Relaxed structures from a DFT study of interstitial H near the interface of SiO2 on Si(001) (model 2)

They can include metastable forms and reference structures, such as a clean host or a free molecule. Learned potentials proposed many of the starting structures, and made any amorphous part.

A periodic cell (H7O84Si167, net moment 1 μB), relaxed in r2SCAN:
258
Lattice="12.1738 0 0 0 12.1738 0 0.0833 -0.0539 29.9199" pbc="T T T"
H 0.302 8.383 0.188
Si 7.067 10.602 0.493
Si 4.08 5.196 0.641
Si 0.925 0.41 0.838
O 8.122 7.517 0.841
H 3.536 1.174 1.048
Si 11.362 7.909 1.04
Si 10.008 3.131 1.126
O 3.778 6.732 1.057
Si 4.922 1.691 1.18
O 2.019 11.404 1.154
Si 0.018 4.117 1.278
Si 10.891 11.698 1.298
Si 7.444 8.631 1.89
O 2.984 9.073 1.887
Si 6.158 12.124 2.173
Si 1.125 2.332 2.318
Si 4.721 3.692 2.348
Si 8.623 4.588 2.384
Si 3.526 7.613 2.411
Si 9.872 1.224 2.478
Si 12.047 6.128 2.453
Si 11.011 9.705 2.49
Si 2.511 10.541 2.456
Si 5.614 7.93 3.459
Si 7.904 0.632 3.62
Si 6.666 4.206 3.609
Si 9.053 9.159 3.617
Si 4.359 11.46 3.604
Si 2.954 2.974 3.689
Si 1.785 6.67 3.728
Si 10.254 5.49 3.8
Si 11.621 1.819 3.878
Si 0.65 10.229 3.854
Si 6.102 6.094 4.918
Si 3.678 1.129 4.978
Si 7.268 2.414 5.019
Si 4.957 9.662 4.982
Si 8.487 10.971 5
Si 10.965 3.679 5.144
Si 2.386 4.816 5.056
Si 9.638 7.344 5.065
Si 0.037 12.113 5.136
Si 1.218 8.423 5.187
Si 4.273 5.456 6.33
Si 1.889 0.549 6.422
Si 5.465 1.78 6.385
Si 9.101 3.021 6.406
Si 7.846 6.682 6.407
Si 3.117 9.07 6.398
Si 6.702 10.328 6.392
Si 10.326 11.521 6.399
Si 0.611 4.253 6.491
Si 11.499 7.873 6.451
Si 4.872 3.631 7.729
Si 9.733 1.182 7.751
Si 1.249 2.383 7.777
Si 8.492 4.849 7.763
Si 12.143 6.071 7.827
Si 3.672 7.253 7.758
Si 7.273 8.509 7.77
Si 10.932 9.716 7.788
Si 2.486 10.898 7.77
Si 6.087 12.139 7.752
Si 7.919 0.564 9.107
Si 11.579 1.758 9.116
Si 3.061 3.02 9.129
Si 6.682 4.229 9.13
Si 1.828 6.699 9.134
Si 5.46 7.899 9.14
Si 9.103 9.102 9.127
Si 0.622 10.315 9.114
Si 4.285 11.542 9.134
Si 10.313 5.44 9.154
Si 3.667 1.183 10.499
Si 7.287 2.369 10.467
Si 10.942 3.58 10.466
Si 2.439 4.859 10.468
Si 6.096 6.08 10.481
Si 9.723 7.298 10.491
Si 1.221 8.521 10.515
Si 4.865 9.733 10.505
Si 8.526 10.929 10.492
Si 12.195 12.116 10.511
Si 9.116 2.942 11.816
Si 0.598 4.233 11.795
Si 4.272 5.467 11.825
Si 6.696 10.352 11.847
Si 1.858 0.548 11.88
Si 5.484 1.774 11.871
Si 7.909 6.714 11.854
Si 11.54 7.922 11.858
Si 3.039 9.167 11.878
Si 10.364 11.485 11.873
Si 1.251 2.425 13.143
Si 8.501 4.81 13.094
Si 12.122 6.056 13.136
Si 9.713 1.118 13.212
Si 4.905 3.642 13.18
Si 3.685 7.319 13.152
Si 7.352 8.584 13.224
Si 10.978 9.704 13.328
Si 6.036 12.112 13.268
Si 2.429 10.929 13.357
Si 1.798 6.724 14.389
Si 11.601 1.777 14.451
Si 3.084 3.023 14.505
Si 6.742 4.257 14.53
Si 10.27 5.413 14.47
Si 5.518 7.946 14.518
Si 7.872 0.506 14.603
Si 9.135 9.149 14.711
Si 0.598 10.328 14.772
Si 4.27 11.487 14.754
Si 2.544 4.967 15.696
Si 10.975 3.584 15.775
Si 6.352 6.189 15.823
Si 7.405 2.437 15.854
Si 9.402 7.097 15.881
Si 12.151 0.128 16.02
Si 3.674 1.269 15.966
Si 1.157 8.334 15.986
Si 4.861 9.558 16.121
Si 8.489 10.971 16.161
O 7.867 6.638 16.446
Si 0.612 4.465 16.95
Si 4.22 6.02 17.038
Si 11.486 7.269 17.144
Si 5.574 1.981 17.201
Si 9.36 2.591 17.186
Si 10.102 0.262 17.25
Si 1.801 0.888 17.343
Si 3.213 8.216 17.3
Si 6.749 9.948 17.549
O 12.124 5.832 17.608
O 5.311 3.317 18.094
O 6.061 0.844 18.247
H 2.166 11.931 18.233
Si 1.46 2.974 18.503
O 9.162 3.365 18.647
O 11.334 8.057 18.552
Si 4.261 4.387 18.706
O 3.015 8.541 18.906
O 2.883 3.589 19.043
Si 6.036 11.607 19.022
O 9.908 10.152 19.189
O 8.829 7.838 19.443
Si 7.276 8.383 19.354
Si 10.49 11.647 19.406
O 6.248 7.11 19.483
Si 10.241 8.63 19.57
O 4.538 11.404 19.62
O 0.463 2.88 19.78
O 12.063 11.675 19.854
O 4.864 4.929 20.107
Si 8.92 3.211 20.244
O 7.074 11.695 20.271
O 7.905 1.984 20.502
Si 2.96 8.352 20.515
Si 5.378 6.36 20.649
H 7.042 9.19 20.574
O 9.656 0.07 20.666
O 2.324 0.027 20.804
Si 8.127 0.474 21.033
O 10.321 2.897 20.986
O 8.261 4.513 20.958
O 4.076 7.269 21.003
O 1.457 7.965 20.966
O 10.967 8.647 21.005
Si 3.669 11.298 20.974
Si 11.906 2.735 21.203
O 3.295 9.755 21.23
Si 0.749 12.091 21.175
Si 12.212 7.919 21.743
O 0.16 1.29 21.787
O 11.783 6.366 21.804
O 6.325 6.004 21.923
O 4.559 11.788 22.224
O 0.185 3.839 22.274
Si 7.356 4.796 22.286
O 0.644 10.95 22.288
H 7.939 0.364 22.482
O 6.61 3.416 22.72
Si 12.058 5.267 22.941
O 0.105 8.626 23.212
O 8.254 5.227 23.573
Si 12.207 10.21 23.57
Si 4.582 0.084 23.764
O 4.929 1.656 23.758
O 1.183 5.753 23.755
O 10.698 10.76 23.798
O 10.832 5.268 23.974
Si 6.121 2.681 24.079
O 3.126 11.965 24.409
Si 9.441 4.799 24.598
O 5.719 11.515 24.624
O 8.19 10.611 24.739
O 7.318 1.879 24.835
O 9.543 3.189 24.773
O 5.362 6.446 24.805
O 6.166 8.97 24.809
O 0.947 10.531 24.875
Si 9.699 11.093 25.028
O 5.546 3.823 25.055
O 3.175 5.057 25.19
Si 1.602 5.354 25.249
O 9.618 0.533 25.255
Si 6.688 10.425 25.288
Si 8.813 1.927 25.47
Si 4.729 5.125 25.492
Si 2.37 11.027 25.48
O 0.87 3.948 25.636
Si 5.909 7.667 25.708
O 3.293 9.755 25.86
O 9.238 5.527 26.036
O 1.249 6.59 26.237
O 10.28 10.183 26.234
O 7.3 7.256 26.397
O 2.81 2.44 26.738
Si 1.263 2.916 26.83
O 0.374 1.543 26.855
O 4.835 7.963 26.88
O 6.658 10.505 26.924
O 2.142 11.798 26.877
O 8.74 2.237 27.057
O 4.906 5.24 27.096
Si 8.285 6.239 27.135
H 3.511 2.885 27.221
Si 3.711 9.045 27.263
O 11.997 8.489 27.502
Si 1.084 7.437 27.612
Si 11.122 9.87 27.568
Si 0.89 0.23 27.69
O 7.446 5.04 27.884
O 2.414 8.327 27.908
O 12.023 11.184 27.851
O 5.643 2.987 28.059
O 5.6 0.31 28.225
O 0.964 3.74 28.171
Si 5.908 4.592 28.17
O 9.093 7.126 28.23
O 4.41 10.1 28.291
Si 5.857 10.866 28.315
O 9.352 0.175 28.52
Si 8.906 1.73 28.572
O 0.926 6.315 28.788
O 10.025 9.798 28.781
Si 5.928 1.694 29.02
O 1.261 0.738 29.184
Si 1.274 4.799 29.334
H 9.397 4.857 29.262
O 7.509 1.778 29.376
O 9.864 2.727 29.419
O 5.5 5.139 29.627
Si 9.415 11.104 29.604
O 2.88 4.662 29.674
Si 9.499 7.041 29.826
O 9.838 5.428 29.904

A periodic cell (H7O84Si167, net moment 1 μB), relaxed in r2SCAN:
258
Lattice="12.1738 0 0 0 12.1738 0 0.0833 -0.0539 29.9199" pbc="T T T"
H 0.436 8.375 0.223
O 10.208 7.422 0.33
Si 7.023 10.77 0.547
Si 4.128 5.301 0.682
Si 0.947 0.426 0.819
O 8.423 5.42 0.824
O 7.55 7.818 0.892
H 3.546 1.245 1.137
Si 10.071 3 1.069
O 3.965 6.852 1.113
Si 8.881 6.939 1.121
Si 4.931 1.78 1.224
Si 0.023 4.107 1.214
Si 11.577 7.907 1.169
O 2.051 11.439 1.164
Si 10.92 11.671 1.254
O 2.968 9.117 1.928
Si 7.195 8.945 2.069
Si 6.162 0.081 2.226
Si 8.679 4.505 2.212
Si 1.143 2.355 2.297
Si 4.744 3.782 2.367
Si 9.938 1.166 2.487
Si 12.148 6.074 2.494
Si 3.562 7.684 2.46
Si 11.06 9.729 2.517
Si 2.523 10.597 2.485
Si 7.946 0.683 3.646
Si 6.724 4.273 3.57
Si 5.548 8.076 3.624
Si 9.053 9.192 3.605
Si 4.366 11.529 3.635
Si 2.966 3.033 3.683
Si 10.238 5.526 3.725
Si 1.847 6.681 3.764
Si 11.656 1.851 3.88
Si 0.668 10.296 3.894
Si 6.143 6.151 4.921
Si 3.684 1.197 4.988
Si 7.311 2.487 5.017
Si 9.652 7.371 5.043
Si 8.519 11.009 5.017
Si 10.968 3.722 5.116
Si 2.425 4.845 5.093
Si 4.911 9.78 5.096
Si 0.06 -0.005 5.172
Si 1.232 8.459 5.191
Si 4.315 5.495 6.342
Si 1.909 0.606 6.447
Si 5.492 1.845 6.372
Si 9.132 3.068 6.418
Si 7.876 6.725 6.415
Si 11.507 7.903 6.442
Si 6.729 10.391 6.422
Si 10.342 11.569 6.42
Si 0.611 4.296 6.482
Si 3.088 9.128 6.455
Si 4.898 3.675 7.742
Si 6.109 0.033 7.759
Si 9.747 1.227 7.767
Si 1.251 2.436 7.787
Si 8.512 4.892 7.772
Si 12.151 6.108 7.826
Si 3.687 7.291 7.767
Si 7.289 8.55 7.775
Si 10.942 9.748 7.787
Si 2.476 10.956 7.808
Si 7.933 0.613 9.123
Si 11.589 1.798 9.129
Si 3.072 3.062 9.13
Si 6.704 4.265 9.141
Si 1.839 6.728 9.134
Si 5.476 7.935 9.143
Si 9.116 9.137 9.131
Si 0.615 10.353 9.132
Si 4.302 11.589 9.136
Si 10.328 5.477 9.162
Si 3.672 1.221 10.5
Si 7.297 2.408 10.482
Si 10.948 3.615 10.475
Si 2.446 4.892 10.473
Si 6.105 6.115 10.485
Si 9.729 7.331 10.494
Si 1.227 8.55 10.513
Si 4.876 9.77 10.501
Si 8.532 10.963 10.493
Si 12.191 12.151 10.524
Si 9.124 2.973 11.827
Si 0.605 4.26 11.798
Si 4.279 5.496 11.826
Si 6.703 10.379 11.847
Si 1.863 0.574 11.877
Si 5.489 1.805 11.874
Si 7.915 6.742 11.857
Si 11.546 7.949 11.857
Si 3.047 9.195 11.87
Si 10.361 11.514 11.879
Si 1.252 2.446 13.14
Si 8.498 4.836 13.098
Si 12.12 6.08 13.133
Si 3.687 7.346 13.147
Si 9.709 1.141 13.218
Si 4.905 3.667 13.182
Si 7.354 8.608 13.224
Si 10.976 9.726 13.326
Si 2.429 10.949 13.349
Si 6.036 12.134 13.264
Si 11.603 1.792 14.445
Si 1.796 6.745 14.379
Si 3.084 3.038 14.501
Si 6.741 4.272 14.534
Si 10.268 5.435 14.466
Si 5.519 7.962 14.512
Si 7.867 0.519 14.603
Si 9.135 9.166 14.711
Si 4.269 11.502 14.744
Si 0.597 10.344 14.762
Si 2.537 4.983 15.681
Si 10.967 3.598 15.759
Si 6.347 6.204 15.821
Si 7.393 2.444 15.854
Si 9.397 7.113 15.879
Si 12.147 0.136 16.008
Si 3.668 1.276 15.957
Si 1.146 8.349 15.977
Si 4.854 9.571 16.109
Si 8.482 10.982 16.161
O 7.862 6.655 16.443
Si 0.604 4.475 16.929
Si 4.208 6.03 17.025
Si 11.478 7.277 17.14
Si 10.104 0.266 17.244
Si 5.56 1.98 17.201
Si 9.358 2.588 17.165
Si 1.794 0.888 17.329
Si 3.202 8.227 17.277
Si 6.735 9.952 17.543
O 12.122 5.841 17.593
O 5.281 3.319 18.082
H 2.16 11.936 18.226
O 6.035 0.846 18.256
Si 1.429 2.969 18.476
O 9.158 3.353 18.625
O 11.316 8.045 18.556
Si 4.222 4.386 18.685
O 2.997 8.555 18.878
O 2.845 3.587 19.027
Si 6.015 11.601 19.02
O 9.893 10.151 19.147
Si 7.245 8.377 19.348
O 8.802 7.841 19.431
Si 10.49 11.636 19.399
O 6.219 7.103 19.476
Si 10.214 8.633 19.556
O 4.518 11.387 19.617
O 0.401 2.858 19.727
O 12.059 11.642 19.861
O 4.813 4.927 20.088
Si 8.883 3.194 20.214
O 7.061 11.669 20.264
O 7.897 1.945 20.467
Si 2.916 8.348 20.483
Si 5.329 6.355 20.63
H 7.007 9.181 20.568
O 9.652 0.044 20.663
O 2.315 0.04 20.81
O 8.14 4.473 20.875
O 1.411 7.938 20.903
Si 8.119 0.445 21.022
O 10.281 2.931 20.986
O 4.033 7.272 20.977
O 10.934 8.671 20.993
Si 3.643 11.282 20.969
Si 11.873 2.738 21.168
O 3.226 9.748 21.208
Si 0.738 12.091 21.18
O 11.715 6.363 21.744
Si 12.177 7.908 21.7
O 0.124 1.295 21.758
O 6.248 5.972 21.913
O 0.197 3.851 22.21
Si 7.267 4.741 22.225
O 4.555 11.719 22.221
O 0.652 10.971 22.316
H 7.93 0.346 22.471
O 6.529 3.369 22.707
Si 12.013 5.267 22.879
O 0.117 8.603 23.169
O 8.228 5.165 23.451
Si 12.213 10.176 23.564
O 1.099 5.808 23.709
Si 4.58 -0.013 23.769
O 4.919 1.558 23.77
O 10.693 10.698 23.776
O 10.786 5.216 23.904
Si 6.071 2.629 24.08
O 3.124 11.861 24.407
Si 9.394 4.678 24.457
O 9.533 3.065 24.558
O 5.703 11.387 24.621
O 7.284 1.849 24.84
O 8.185 10.573 24.762
O 5.543 6.351 24.946
O 0.944 10.454 24.887
O 3.179 5.209 24.963
O 6.275 8.861 24.964
Si 9.702 11.044 25.007
O 5.451 3.749 25.052
O 9.619 0.483 25.198
Si 1.603 5.421 25.179
Si 8.817 1.877 25.385
Si 6.703 10.367 25.351
Si 4.679 5.088 25.47
Si 2.368 10.948 25.497
O 0.915 4.007 25.624
O 9.104 5.296 25.911
Si 6.02 7.574 25.885
O 3.293 9.685 25.909
O 1.261 6.644 26.192
O 10.299 10.156 26.214
O 2.901 2.468 26.44
Si 1.383 2.927 26.748
O 7.372 7.173 26.677
O 0.442 1.585 26.84
O 2.133 11.763 26.871
O 8.841 2.242 26.961
O 4.859 7.892 26.968
O 6.653 10.532 26.983
H 3.617 2.58 27.077
O 4.626 5.139 27.088
Si 8.233 5.876 27.137
Si 3.724 8.977 27.311
O 12.009 8.522 27.522
O 7.203 4.719 27.647
Si 1.069 7.438 27.595
Si 11.113 9.892 27.573
Si 0.895 0.246 27.669
O 11.983 11.237 27.837
O 2.419 8.272 27.956
O 5.298 2.896 28.075
O 1.263 3.7 28.149
Si 5.679 4.484 28.11
H 9.153 6.268 28.198
O 5.48 0.287 28.269
O 4.405 10.044 28.337
Si 5.818 10.863 28.363
O 9.241 0.171 28.498
Si 8.869 1.748 28.487
O 0.852 6.278 28.724
O 9.99 9.825 28.755
Si 5.831 1.682 29.022
O 1.29 0.739 29.165
O 7.427 1.895 29.195
Si 1.306 4.809 29.301
O 9.875 2.646 29.381
O 5.458 5.133 29.565
Si 9.385 11.116 29.586
O 2.849 4.837 29.829

A periodic cell (H7O84Si167, net moment 1 μB), relaxed in r2SCAN:
258
Lattice="12.1738 0 0 0 12.1738 0 0.0833 -0.0539 29.9199" pbc="T T T"
H 12.118 8.199 0.065
Si 9.053 6.98 0.238
O 7.853 8.01 0.641
Si 7.019 10.735 0.585
Si 4.094 5.27 0.678
Si 0.931 0.428 0.831
H 3.64 1.276 0.993
O 8.545 5.674 1.047
O 3.85 6.819 1.075
Si 11.156 7.787 1.103
Si 5.014 1.8 1.239
O 2.042 11.45 1.172
Si 10.875 11.691 1.214
Si 9.978 3.116 1.292
Si 12.146 4.124 1.268
O 2.989 9.124 1.907
Si 7.315 8.846 1.973
Si 6.158 0.058 2.254
Si 1.121 2.355 2.307
Si 4.745 3.787 2.386
Si 8.703 4.698 2.356
Si 3.534 7.67 2.434
Si 9.901 1.162 2.505
Si 12.044 6.112 2.495
Si 10.982 9.706 2.453
Si 2.511 10.586 2.48
Si 5.583 8.007 3.53
Si 6.715 4.305 3.6
Si 9.039 9.213 3.639
Si 4.35 11.516 3.641
Si 7.93 0.672 3.678
Si 2.956 3.021 3.683
Si 1.791 6.701 3.728
Si 0.624 10.247 3.837
Si 11.639 1.821 3.887
Si 10.281 5.531 3.887
Si 6.117 6.155 4.947
Si 3.677 1.186 4.994
Si 7.304 2.495 5.023
Si 4.94 9.73 5.036
Si 8.495 11.006 5.049
Si 2.39 4.854 5.063
Si 9.653 7.41 5.1
Si 10.968 3.678 5.166
Si 1.216 8.458 5.186
Si 0.053 12.124 5.151
Si 4.279 5.498 6.34
Si 1.898 0.581 6.439
Si 5.484 1.845 6.376
Si 9.116 3.055 6.445
Si 7.86 6.733 6.435
Si 3.101 9.115 6.421
Si 6.704 10.373 6.43
Si 10.342 11.557 6.428
Si 0.616 4.283 6.498
Si 11.513 7.924 6.478
Si 4.881 3.676 7.74
Si 6.095 0.027 7.762
Si 9.741 1.213 7.78
Si 1.252 2.416 7.789
Si 8.505 4.894 7.784
Si 12.147 6.103 7.836
Si 3.672 7.292 7.769
Si 7.279 8.551 7.8
Si 10.946 9.758 7.82
Si 2.488 10.939 7.797
Si 7.924 0.6 9.13
Si 11.587 1.794 9.136
Si 3.068 3.052 9.137
Si 6.692 4.265 9.142
Si 1.833 6.728 9.145
Si 0.63 10.355 9.145
Si 4.295 11.586 9.146
Si 10.324 5.477 9.173
Si 5.463 7.931 9.155
Si 9.112 9.139 9.152
Si 12.201 -0.018 10.534
Si 3.67 1.22 10.514
Si 7.293 2.406 10.484
Si 10.948 3.614 10.481
Si 2.446 4.887 10.479
Si 6.103 6.111 10.494
Si 9.731 7.33 10.51
Si 1.227 8.549 10.529
Si 4.873 9.77 10.513
Si 8.53 10.965 10.513
Si 9.123 2.973 11.832
Si 0.604 4.262 11.806
Si 4.281 5.49 11.835
Si 1.863 0.585 11.897
Si 5.49 1.807 11.886
Si 7.916 6.737 11.87
Si 11.548 7.949 11.875
Si 3.048 9.196 11.885
Si 6.7 10.38 11.861
Si 10.369 11.521 11.89
Si 8.506 4.832 13.115
Si 9.721 1.152 13.23
Si 1.251 2.459 13.162
Si 4.911 3.669 13.199
Si 12.122 6.077 13.151
Si 3.694 7.342 13.154
Si 7.357 8.608 13.231
Si 10.985 9.735 13.337
Si 6.04 12.14 13.279
Si 2.436 10.958 13.36
Si 1.807 6.74 14.388
Si 11.604 1.812 14.478
Si 3.086 3.051 14.518
Si 10.275 5.426 14.493
Si 5.525 7.964 14.52
Si 7.879 0.528 14.61
Si 6.75 4.271 14.554
Si 9.142 9.168 14.712
Si 0.609 10.358 14.773
Si 4.271 11.515 14.76
Si 2.542 4.989 15.711
Si 10.968 3.603 15.825
Si 6.358 6.212 15.832
Si 7.406 2.442 15.878
Si 9.407 7.12 15.886
Si 12.169 0.152 16.028
Si 3.67 1.294 15.976
Si 1.167 8.358 15.968
Si 4.864 9.581 16.113
Si 8.499 10.987 16.155
O 7.871 6.667 16.454
Si 0.613 4.498 16.982
Si 4.223 6.046 17.041
Si 11.499 7.306 17.129
Si 5.562 1.998 17.215
Si 9.352 2.571 17.225
Si 10.123 0.252 17.25
Si 3.213 8.238 17.281
Si 1.805 0.927 17.366
Si 6.753 9.979 17.528
O 12.13 5.875 17.624
O 5.31 3.353 18.082
O 5.999 0.874 18.298
H 2.18 11.973 18.257
Si 1.467 3.015 18.543
O 11.355 8.136 18.513
O 9.106 3.275 18.711
Si 4.273 4.421 18.716
O 2.99 8.558 18.881
Si 6.032 11.611 19.022
O 2.896 3.627 19.073
O 9.89 10.162 19.245
Si 7.297 8.406 19.31
O 6.239 7.159 19.428
O 8.843 7.829 19.372
Si 10.52 11.644 19.405
Si 10.244 8.63 19.553
O 4.554 11.341 19.647
O 0.48 2.916 19.828
O 12.094 11.651 19.854
O 4.912 4.963 20.102
O 7.114 11.689 20.229
Si 8.898 3.181 20.319
Si 2.922 8.327 20.482
H 7.1 9.197 20.546
O 9.698 0.12 20.641
Si 5.397 6.415 20.616
O 7.899 1.967 20.691
O 2.349 0.027 20.843
O 1.434 7.853 20.904
O 10.326 2.924 21.027
O 8.226 4.503 20.979
O 4.076 7.289 20.967
O 10.959 8.578 20.991
Si 3.664 11.249 20.989
Si 8.158 0.414 21.062
Si 11.91 2.728 21.241
O 3.193 9.729 21.22
Si 0.765 12.072 21.187
Si 12.204 7.831 21.709
O 0.156 1.267 21.785
O 11.734 6.292 21.806
O 6.37 6.126 21.889
O 4.589 11.654 22.245
Si 7.27 4.82 22.262
O 0.644 10.93 22.297
O 0.182 3.791 22.359
H 7.993 0.134 22.485
O 6.295 3.555 22.572
Si 11.994 5.227 22.982
O 0.159 8.553 23.164
Si 12.223 10.125 23.546
O 8.154 5.072 23.608
O 4.846 1.588 23.698
Si 4.581 -0.001 23.77
O 1.094 5.777 23.788
O 10.686 10.596 23.756
Si 6.013 2.674 23.899
O 10.738 5.212 23.979
O 7.358 1.851 24.288
O 3.124 11.863 24.404
Si 9.364 4.739 24.644
O 5.716 11.456 24.667
O 8.181 10.568 24.788
O 9.514 3.145 24.915
O 0.945 10.437 24.868
O 9.652 0.494 25.009
O 3.258 5.154 24.966
O 5.61 6.337 24.998
O 6.23 8.888 24.979
Si 9.71 11.031 24.971
O 5.541 3.703 25.055
Si 8.685 1.791 25.204
Si 1.686 5.384 25.22
Si 6.693 10.387 25.373
Si 4.762 5.045 25.485
Si 2.363 10.941 25.482
O 1.001 3.968 25.667
Si 6.013 7.603 25.921
O 3.292 9.689 25.913
O 9.173 5.513 26.059
O 1.383 6.609 26.241
O 10.313 10.211 26.227
O 2.906 2.422 26.647
O 8.16 1.754 26.726
Si 1.382 2.911 26.835
O 7.363 7.287 26.756
O 0.408 1.572 26.887
O 2.115 11.762 26.851
O 4.828 7.892 26.986
O 6.658 10.521 27.002
O 4.705 5.083 27.101
H 3.617 2.586 27.277
Si 8.264 6.053 27.287
Si 3.723 9.01 27.33
O 12.033 8.494 27.46
Si 1.113 7.434 27.613
Si 11.128 9.856 27.568
Si 0.898 0.212 27.693
O 7.294 4.832 27.748
H 10.921 2.24 27.886
O 11.995 11.2 27.881
O 2.418 8.326 27.997
O 5.497 2.907 28.139
Si 8.811 1.512 28.177
O 1.103 3.685 28.208
Si 5.769 4.508 28.16
O 5.636 0.314 28.35
O 4.411 10.101 28.328
O 9.142 12.111 28.334
O 10.126 2.428 28.407
Si 5.856 10.868 28.396
O 9.134 6.575 28.556
O 0.9 6.285 28.752
O 10.027 9.713 28.775
Si 6.041 1.706 29.095
O 1.298 0.73 29.173
O 7.663 1.888 29.257
Si 1.275 4.801 29.35
O 5.459 5.165 29.594
Si 9.36 11.028 29.551
O 2.849 4.732 29.796
